Relaxed surfaces of LaAuO (P4/nmm)

Miller indices refer to the conventional cell with roughly a = 4.1 Å, c = 7.6 Å. A slab's termination, or an adsorbate's site, needn't be the most stable one. Unless it was free, the lattice is the bulk crystal's, which may come from another functional.

A (001) slab (4 Au, 4 La and 4 O atoms), relaxed in r2SCAN:
12
Lattice="4.0501 0 0 0 4.0501 0 0 0 29.4476" pbc="T T F"
Au 3.038 3.038 7.981
La 1.013 1.013 9.712
O 3.038 1.013 10.948
O 1.013 3.038 10.948
La 3.038 3.038 12.178
Au 1.013 1.013 14.07
Au 3.038 3.038 15.378
La 1.013 1.013 17.269
O 3.038 1.013 18.5
O 1.013 3.038 18.5
La 3.038 3.038 19.736
Au 1.013 1.013 21.466

A (103) slab (10 Au, 10 La and 10 O atoms), relaxed in r2SCAN:
30
Lattice="4.0501 0 0 0 14.3111 0 0 0 26.2929" pbc="T T F"
Au 1.013 1.783 7.832
O 3.038 6.649 8.389
La 3.038 4.314 8.49
O 1.013 4.939 9.431
La 1.013 7.307 9.367
Au 3.038 9.871 10.047
Au 1.013 12.094 10.08
La 3.038 0.718 10.471
O 3.038 3.154 10.467
O 1.013 1.39 11.464
La 1.013 3.776 11.578
Au 3.038 6.513 11.995
Au 1.013 8.903 12.156
O 3.038 14.014 12.564
La 3.038 11.63 12.652
La 1.013 0.356 13.641
O 1.013 12.283 13.729
Au 3.038 3.083 14.137
Au 1.013 5.473 14.298
La 3.038 8.21 14.715
O 3.038 10.596 14.829
O 1.013 8.832 15.826
La 1.013 11.268 15.822
Au 1.013 2.115 16.246
Au 3.038 14.203 16.212
La 3.038 4.679 16.926
O 3.038 7.047 16.862
La 1.013 7.672 17.802
O 1.013 5.337 17.904
Au 3.038 10.203 18.461

A (101) slab (8 Au, 8 La and 8 O atoms), relaxed in r2SCAN:
24
Lattice="4.0501 0 0 0 8.5779 0 0 0 28.757" pbc="T T F"
O 3.038 6.056 8.09
Au 3.038 1.003 8.416
La 1.013 7.072 8.589
La 3.038 4.061 9.371
O 1.013 5.114 9.842
Au 1.013 1.401 10.403
Au 3.038 7.923 11.282
O 3.038 4.285 11.677
La 1.013 5.371 12.278
La 3.038 2.22 12.908
O 1.013 3.356 13.491
Au 1.013 8.186 13.786
Au 3.038 6.074 14.971
O 3.038 2.327 15.266
La 1.013 3.463 15.849
La 3.038 0.311 16.479
O 1.013 1.397 17.08
Au 1.013 6.337 17.475
Au 3.038 4.281 18.354
O 3.038 0.569 18.915
La 1.013 1.621 19.386
La 3.038 7.188 20.168
Au 1.013 4.679 20.341
O 1.013 8.204 20.667

A (102) slab (10 Au, 10 La and 10 O atoms), relaxed in r2SCAN:
30
Lattice="4.0501 0 0 0 11.0811 0 0 0 28.0768" pbc="T T F"
O 3.038 10.299 7.832
La 3.038 8.001 8.412
Au 1.013 5.064 8.451
La 1.013 0.062 8.642
Au 3.038 2.794 8.872
O 1.013 8.837 9.171
O 3.038 7.44 10.613
Au 1.013 2.236 11.061
La 3.038 5.06 11.091
Au 3.038 11.028 11.372
La 1.013 8.256 11.547
O 1.013 5.938 11.992
O 3.038 4.426 13.354
La 3.038 2.099 13.793
Au 1.013 10.44 13.817
La 1.013 5.261 14.283
Au 3.038 8.001 14.26
O 1.013 2.933 14.723
O 3.038 1.421 16.085
La 3.038 10.184 16.53
Au 1.013 7.413 16.705
La 1.013 2.3 16.986
Au 3.038 5.123 17.016
O 1.013 11.001 17.463
O 3.038 9.604 18.905
Au 1.013 4.566 19.205
La 3.038 7.297 19.435
Au 3.038 2.295 19.626
La 1.013 10.439 19.665
O 1.013 8.141 20.245
